Relaxed crystal structures

ZnMn3S4 (Pmn21), relaxed in r2SCAN:
{"group": "Pmn2_1", "cell": {"a": 7.812, "b": 6.738, "c": 6.387}, "sites": [["Zn", "2a", 0, 0.833, 0.5], ["Mn", "2a", 0, 0.1637, -0.0033], ["Mn", "4b", 0.2486, 0.3329, 0.4989], ["S", "2a", 0, 0.8316, 0.8667], ["S", "2a", 0, 0.1593, 0.3759], ["S", "4b", 0.2547, 0.3298, 0.8775]]}

ZnFe2S4 (Pc), relaxed in r2SCAN:
{"group": "Pn", "cell": {"a": 7.468, "b": 6.393, "c": 6.122, "beta": 89.97}, "sites": [["Zn", "2a", 0, 0.835, 0.5], ["Fe", "2a", -0.0021, 0.1697, 0.0003], ["Fe", "2a", 0.2485, 0.3282, 0.4995], ["S", "2a", 1.001, 0.177, 0.3659], ["S", "2a", -0.0055, 0.8385, 0.8827], ["S", "2a", 0.2423, 0.3272, 0.8656], ["S", "2a", 0.7544, 0.3417, 0.8768]]}

ZnFe2S4 (Pc), relaxed in HSE06:
{"group": "Pn", "cell": {"a": 7.574, "b": 6.473, "c": 6.18, "beta": 89.91}, "sites": [["Zn", "2a", 0, 0.8358, 0.5], ["Fe", "2a", -0.0026, 0.17, 0.0004], ["Fe", "2a", 0.2482, 0.3267, 0.4995], ["S", "2a", 0.0018, 0.1762, 0.3671], ["S", "2a", -0.0069, 0.8394, 0.8821], ["S", "2a", 0.2427, 0.3235, 0.8661], ["S", "2a", 0.754, 0.342, 0.8813]]}

ZnFe2S4 (Pmn21), relaxed in r2SCAN:
{"group": "Pmn2_1", "cell": {"a": 7.366, "b": 6.439, "c": 6.117}, "sites": [["Zn", "2a", 0, 0.8309, 0.5], ["Fe", "4b", 0.2506, 0.3346, 0.4992], ["S", "2a", 0, 0.8325, 0.8824], ["S", "2a", 0, 0.1711, 0.3746], ["S", "4b", 0.2447, 0.3413, 0.865]]}

Zn2Fe6S11 (C2), relaxed in r2SCAN:
{"group": "C2", "cell": {"a": 11.678, "b": 5.25, "c": 13.264, "beta": 104.83}, "sites": [["Zn", "4c", 0.4536, 0, 0.1831], ["Fe", "4c", 0.2275, 0.4975, 0.0907], ["Fe", "4c", 0.6806, 0.4937, 0.2722], ["Fe", "4c", 0.133, 0.5025, 0.4546], ["S", "4c", 0.8622, 0.754, 0.0418], ["S", "4c", 0.0943, 0.2438, 0.1364], ["S", "4c", 0.3146, 0.7391, 0.229], ["S", "4c", 0.5442, 0.2617, 0.3219], ["S", "4c", 0.7669, 0.7523, 0.4088], ["S", "2b", 0, 0.2771, 0.5]]}

Fe2S3 (Cc), relaxed in r2SCAN:
{"group": "Cc", "cell": {"a": 6.313, "b": 11.133, "c": 6.376, "beta": 108.18}, "sites": [["Fe", "4a", 0, 0.2503, 0.5], ["Fe", "4a", 0.0148, 0.4141, 0.0015], ["S", "4a", 0.383, 0.0764, 0.1236], ["S", "4a", 0.3711, 0.2513, 0.6211], ["S", "4a", 0.373, 0.4058, 0.1209]]}

Zn3Fe4S9 (P1), relaxed in r2SCAN:
{"group": "P1", "cell": {"a": 6.535, "b": 6.53, "c": 27.39, "alpha": 90.11, "beta": 90.48, "gamma": 120.33}, "sites": [["Fe", "1a", 0.3333, 0.6667, 0], ["Fe", "1a", 0.6682, 0.3378, -0.0005], ["Fe", "1a", 0.672, 0.6838, 0.109], ["Fe", "1a", -0.0081, 0.3301, 0.1096], ["Fe", "1a", 0.6568, -0.0081, 0.2189], ["Fe", "1a", 0.0107, 0.6736, 0.2183], ["Fe", "1a", 0.0011, 0.0092, 0.3279], ["Fe", "1a", 0.3199, 0.6559, 0.3285], ["Fe", "1a", 0.337, -0.0006, 0.4376], ["Fe", "1a", -0.0189, 0.3163, 0.4373], ["Fe", "1a", 0.6447, -0.0177, 0.5475], ["Fe", "1a", 0.3229, 0.3352, 0.5473], ["Zn", "1a", -0.0132, -0.0225, 0.6584], ["Zn", "1a", 0.3049, 0.6611, 0.6593], ["Zn", "1a", 0.67, 0.3447, 0.6588], ["Zn", "1a", 0.3239, -0.0033, 0.7731], ["Zn", "1a", 0.6602, 0.6647, 0.7732], ["Zn", "1a", -0.0088, 0.3298, 0.7731], ["Zn", "1a", 0.661, -0.0004, 0.8881], ["Zn", "1a", -0.0033, 0.6647, 0.8875], ["Zn", "1a", 0.3312, 0.3348, 0.8874], ["S", "1a", -0.0305, 0.0085, 0.0831], ["S", "1a", 0.3204, 0.6527, 0.0835], ["S", "1a", 0.6715, 0.3587, 0.0827], ["S", "1a", 0.335, -0.0301, 0.1918], ["S", "1a", 0.6844, 0.6719, 0.1921], ["S", "1a", -0.0217, 0.3219, 0.1929], ["S", "1a", 0.6494, -0.023, 0.3022], ["S", "1a", 0.0002, 0.6843, 0.3014], ["S", "1a", 0.2971, 0.3341, 0.3015], ["S", "1a", 0.011, -0.0031, 0.4111], ["S", "1a", 0.3042, 0.6466, 0.4117], ["S", "1a", 0.66, 0.2949, 0.4102], ["S", "1a", 0.3326, 0.0044, 0.521], ["S", "1a", 0.6237, 0.6593, 0.5225], ["S", "1a", -0.0131, 0.3096, 0.5205], ["S", "1a", 0.653, -0.0054, 0.6317], ["S", "1a", -0.0123, 0.6604, 0.626], ["S", "1a", 0.3196, 0.3278, 0.6315], ["S", "1a", -0.0087, -0.0025, 0.7443], ["S", "1a", 0.3253, 0.6635, 0.7451], ["S", "1a", 0.6573, 0.33, 0.7447], ["S", "1a", 0.3276, -0.0003, 0.859], ["S", "1a", 0.6646, 0.6687, 0.8591], ["S", "1a", -0.0049, 0.3305, 0.859], ["S", "1a", 0.6489, 0.0021, 0.974], ["S", "1a", 0.0022, 0.6535, 0.9731], ["S", "1a", 0.3495, 0.3506, 0.9731]]}

ZnCo3S4 (Pmn21), relaxed in r2SCAN:
{"group": "Pmn2_1", "cell": {"a": 7.464, "b": 6.433, "c": 6.162}, "sites": [["Zn", "2a", 0, 0.8356, 0.5], ["Co", "2a", 0, 0.1685, -0.0044], ["Co", "4b", 0.2501, 0.3348, 0.4964], ["S", "2a", 0, 0.8359, 0.8798], ["S", "2a", 0, 0.175, 0.3684], ["S", "4b", 0.2465, 0.3347, 0.869]]}

Fe2S3 (Cc), relaxed in r2SCAN:
{"group": "Cc", "cell": {"a": 11.121, "b": 6.425, "c": 7.058, "beta": 121.35}, "sites": [["Fe", "4a", 0.3333, 0.0748, 0], ["Fe", "4a", 0.6731, 0.0918, 0.0091], ["S", "4a", 0.139, 0.0942, 0.3884], ["S", "4a", 0.4627, 0.0814, 0.371], ["S", "4a", 0.7947, 0.0842, 0.3891]]}

ZnFe2S4 (I-4), relaxed in r2SCAN:
{"group": "I-4", "cell": {"a": 5.299, "c": 10.291}, "sites": [["Zn", "2a", 0, 0, 0], ["Fe", "2b", 0, 0, 0.5], ["Fe", "2c", 0, 0.5, 0.25], ["S", "8g", 0.2547, 0.2606, 0.1279]]}

Zn6Fe10S21 (P1), relaxed in r2SCAN:
{"group": "P1", "cell": {"a": 6.532, "b": 6.524, "c": 42.566, "alpha": 88.84, "beta": 89.01, "gamma": 120.47}, "sites": [["Fe", "1a", 0.333, 0.667, 0], ["Fe", "1a", 0.6678, 0.3384, -0.0003], ["Fe", "1a", 0.6482, 0.6615, 0.0703], ["Fe", "1a", 0.9682, 0.3082, 0.0706], ["Fe", "1a", 0.6097, 0.9475, 0.1411], ["Fe", "1a", 0.9633, 0.6291, 0.1408], ["Fe", "1a", 0.9311, 0.9421, 0.2112], ["Fe", "1a", 0.2497, 0.5886, 0.2116], ["Fe", "1a", 0.2454, 0.9094, 0.2817], ["Fe", "1a", 0.8914, 0.2276, 0.2821], ["Fe", "1a", 0.5317, 0.8689, 0.3525], ["Fe", "1a", 0.213, 0.2225, 0.3522], ["Fe", "1a", 0.1734, 0.5081, 0.423], ["Fe", "1a", 0.5274, 0.1898, 0.4226], ["Fe", "1a", 0.4949, 0.5029, 0.4931], ["Fe", "1a", 0.8137, 0.1496, 0.4936], ["Fe", "1a", 0.4548, 0.7884, 0.5637], ["Fe", "1a", 0.8089, 0.4707, 0.5637], ["Fe", "1a", 0.7714, 0.7799, 0.6346], ["Fe", "1a", 0.0943, 0.43, 0.6347], ["Zn", "1a", 0.096, 0.7681, 0.7064], ["Zn", "1a", 0.4128, 0.4013, 0.7063], ["Zn", "1a", 0.7305, 0.0847, 0.7065], ["Zn", "1a", 0.3929, 0.7311, 0.7801], ["Zn", "1a", 0.7257, 0.3969, 0.7801], ["Zn", "1a", 0.0606, 0.0641, 0.78], ["Zn", "1a", 0.7072, 0.711, 0.8539], ["Zn", "1a", 0.0396, 0.376, 0.8538], ["Zn", "1a", 0.3728, 0.0435, 0.8538], ["Zn", "1a", 0.0203, 0.688, 0.9275], ["Zn", "1a", 0.355, 0.3581, 0.9275], ["Zn", "1a", 0.6847, 0.0228, 0.9279], ["S", "1a", 0.9522, 0.9919, 0.0536], ["S", "1a", 0.3026, 0.6368, 0.0538], ["S", "1a", 0.653, 0.3414, 0.0533], ["S", "1a", 0.6423, 0.6324, 0.1238], ["S", "1a", 0.9375, 0.283, 0.1243], ["S", "1a", 0.2937, 0.9318, 0.1237], ["S", "1a", 0.2336, 0.2726, 0.1941], ["S", "1a", 0.585, 0.9163, 0.1948], ["S", "1a", 0.935, 0.6216, 0.1943], ["S", "1a", 0.9247, 0.9131, 0.2648], ["S", "1a", 0.2191, 0.563, 0.2653], ["S", "1a", 0.5757, 0.2119, 0.2646], ["S", "1a", 0.5155, 0.553, 0.335], ["S", "1a", 0.8669, 0.1967, 0.3357], ["S", "1a", 0.217, 0.9021, 0.3352], ["S", "1a", 0.2068, 0.1935, 0.4057], ["S", "1a", 0.5011, 0.8435, 0.4062], ["S", "1a", 0.8577, 0.4924, 0.4055], ["S", "1a", 0.7974, 0.8336, 0.476], ["S", "1a", 0.1489, 0.4772, 0.4767], ["S", "1a", 0.4991, 0.1826, 0.4762], ["S", "1a", 0.4879, 0.4733, 0.5467], ["S", "1a", 0.7831, 0.1245, 0.5472], ["S", "1a", 0.1386, 0.773, 0.5464], ["S", "1a", 0.0737, 0.1106, 0.6178], ["S", "1a", 0.4282, 0.7551, 0.6172], ["S", "1a", 0.7806, 0.4632, 0.6173], ["S", "1a", 0.7512, 0.757, 0.6888], ["S", "1a", 0.0849, 0.4239, 0.6889], ["S", "1a", 0.4199, 0.0911, 0.6852], ["S", "1a", 0.3991, 0.4041, 0.7617], ["S", "1a", 0.7328, 0.07, 0.7618], ["S", "1a", 0.065, 0.7359, 0.7617], ["S", "1a", 0.046, 0.0495, 0.8353], ["S", "1a", 0.379, 0.7159, 0.8355], ["S", "1a", 0.7124, 0.3829, 0.8355], ["S", "1a", 0.6945, 0.6979, 0.9092], ["S", "1a", 0.0253, 0.3598, 0.9091], ["S", "1a", 0.3578, 0.029, 0.9091], ["S", "1a", 0.3544, 0.3559, 0.9826], ["S", "1a", 0.6549, 0.008, 0.9832], ["S", "1a", 0.0079, 0.66, 0.9827]]}

Zn6Fe10S21 (P1), relaxed in r2SCAN:
{"group": "P1", "cell": {"a": 6.398, "b": 5.298, "c": 25.064, "alpha": 89.97, "beta": 98.25, "gamma": 65.42}, "sites": [["Fe", "1a", 0.429, 0.286, 0.0476], ["Fe", "1a", 0.8568, 0.5733, 0.0948], ["Fe", "1a", 0.141, 0.4305, 0.2374], ["Fe", "1a", 0.5685, 0.7163, 0.285], ["Fe", "1a", 0.8527, 0.5741, 0.4274], ["Fe", "1a", 0.28, 0.8598, 0.4749], ["Fe", "1a", 0.5641, 0.7176, 0.6174], ["Fe", "1a", -0.0084, 0.0037, 0.665], ["Fe", "1a", 0.275, 0.8599, 0.8069], ["Fe", "1a", 0.713, 0.1512, 0.8557], ["Zn", "1a", 0.2866, 0.8558, 0.142], ["Zn", "1a", -0.0029, 0.0012, 0.3319], ["Zn", "1a", 0.7087, 0.1447, 0.5219], ["Zn", "1a", 0.42, 0.2867, 0.7116], ["Zn", "1a", 0.1317, 0.4404, 0.9059], ["Zn", "1a", 0.5719, 0.6965, 0.9556], ["S", "1a", 0.1398, 0.1931, 0.07], ["S", "1a", 0.582, 0.4552, 0.1176], ["S", "1a", -0.0057, 0.7439, 0.1665], ["S", "1a", 0.4276, 0.041, 0.2164], ["S", "1a", 0.8515, 0.3372, 0.2598], ["S", "1a", 0.2917, 0.6, 0.3074], ["S", "1a", 0.7059, 0.8875, 0.3566], ["S", "1a", 0.1393, 0.1845, 0.4064], ["S", "1a", 0.5631, 0.4807, 0.4498], ["S", "1a", 0.0034, 0.7435, 0.4974], ["S", "1a", 0.4174, 0.0311, 0.5466], ["S", "1a", 0.8508, 0.328, 0.5964], ["S", "1a", 0.2743, 0.6248, 0.6397], ["S", "1a", 0.7155, 0.8863, 0.6874], ["S", "1a", 0.1278, 0.1764, 0.7368], ["S", "1a", 0.5589, 0.4714, 0.786], ["S", "1a", -0.0099, 0.7683, 0.8306], ["S", "1a", 0.4281, 0.0334, 0.8785], ["S", "1a", 0.8557, 0.3068, 0.9278], ["S", "1a", 0.2728, 0.6132, 0.9784], ["S", "1a", 0.7163, 0.8983, 0.0257]]}

Zn6Fe10S21 (Cm), relaxed in r2SCAN:
{"group": "Cm", "cell": {"a": 6.488, "b": 3.607, "c": 62.43, "beta": 91.27}, "sites": [["Zn", "2a", 0, 0, 0], ["Zn", "2a", 0.0033, 0, 0.8102], ["Zn", "2a", 0.0069, 0, 0.6205], ["Zn", "2a", 0.0109, 0, 0.4307], ["Zn", "2a", 0.0155, 0, 0.1882], ["Zn", "2a", 0.6954, 0, 0.2395], ["Fe", "2a", 0.2932, 0, 0.9426], ["Fe", "2a", 0.2965, 0, 0.7529], ["Fe", "2a", 0.3001, 0, 0.5631], ["Fe", "2a", 0.3041, 0, 0.3734], ["Fe", "2a", 0.3134, 0, 0.1316], ["Fe", "2a", 0.6716, 0, 0.0737], ["Fe", "2a", 0.6778, 0, 0.884], ["Fe", "2a", 0.6811, 0, 0.6942], ["Fe", "2a", 0.6852, 0, 0.5045], ["Fe", "2a", 0.6889, 0, 0.3147], ["S", "2a", 0.0253, 0, 0.2528], ["S", "2a", 0.3485, 0, 0.0618], ["S", "2a", 0.3542, 0, 0.872], ["S", "2a", 0.3575, 0, 0.6822], ["S", "2a", 0.3616, 0, 0.4925], ["S", "2a", 0.3656, 0, 0.3025], ["S", "2a", 0.6761, 0, 0.0116], ["S", "2a", 0.6771, 0, 0.1093], ["S", "2a", 0.6795, 0, 0.8218], ["S", "2a", 0.6813, 0, 0.9195], ["S", "2a", 0.6831, 0, 0.6321], ["S", "2a", 0.6847, 0, 0.7297], ["S", "2a", 0.687, 0, 0.4423], ["S", "2a", 0.6887, 0, 0.54], ["S", "2a", 0.6906, 0, 0.201], ["S", "2a", 0.6919, 0, 0.3502], ["S", "2a", 0.9834, 0, 0.9605], ["S", "2a", 0.9866, 0, 0.7708], ["S", "2a", 0.9903, 0, 0.5811], ["S", "2a", 0.9943, 0, 0.3913], ["S", "2a", 0.9971, 0, 0.1502]]}
